Relaxed surfaces of Bi3GaS6 (R3m)

Miller indices refer to the conventional cell with roughly a = 3.9 Å, c = 53.3 Å. A slab's termination, or an adsorbate's site, needn't be the most stable one. Unless it was free, the lattice is the bulk crystal's, which may come from another functional.

A (11-20) slab (12 Bi, 4 Ga and 24 S atoms), relaxed in RPBE with the first 20 atoms held:
40
Lattice="6.6517 0 0 2.2172 17.9403 0 0 0 20.2206" pbc="T T F"
S 5.543 1.494 9.15
S 1.109 3.992 9.15
Bi 3.326 5.526 9.15
S 5.543 7.428 9.15
Bi 7.76 9.342 9.15
S 3.326 10.87 9.15
S 5.543 13.407 9.15
Ga 7.76 14.442 9.15
S 3.326 16.007 9.15
Bi 5.543 17.911 9.15
S 2.217 1.494 11.07
S 4.434 3.992 11.07
Bi 6.652 5.526 11.07
S 2.217 7.428 11.07
Bi 4.434 9.342 11.07
S 6.652 10.87 11.07
S 2.217 13.407 11.07
Ga 4.434 14.442 11.07
S 6.652 16.007 11.07
Bi 2.217 17.911 11.07
S 4.96 15.619 5.936
Bi 3.022 17.247 6.586
Bi 7.159 4.864 6.779
S 2.33 1.213 6.938
S 4.628 4.66 6.903
S 6.533 10.526 6.969
S 1.92 13.702 7.15
S 1.815 7.122 7.185
Bi 4.494 9.162 7.304
Ga 4.091 14.306 7.537
Ga 7.417 14.306 12.684
Bi 1.168 9.162 12.916
S 5.141 7.122 13.035
S 5.246 13.702 13.071
S 5.656 1.213 13.282
S 1.302 4.66 13.317
S 3.207 10.526 13.252
Bi 3.833 4.864 13.441
Bi 6.348 17.247 13.635
S 8.286 15.619 14.285
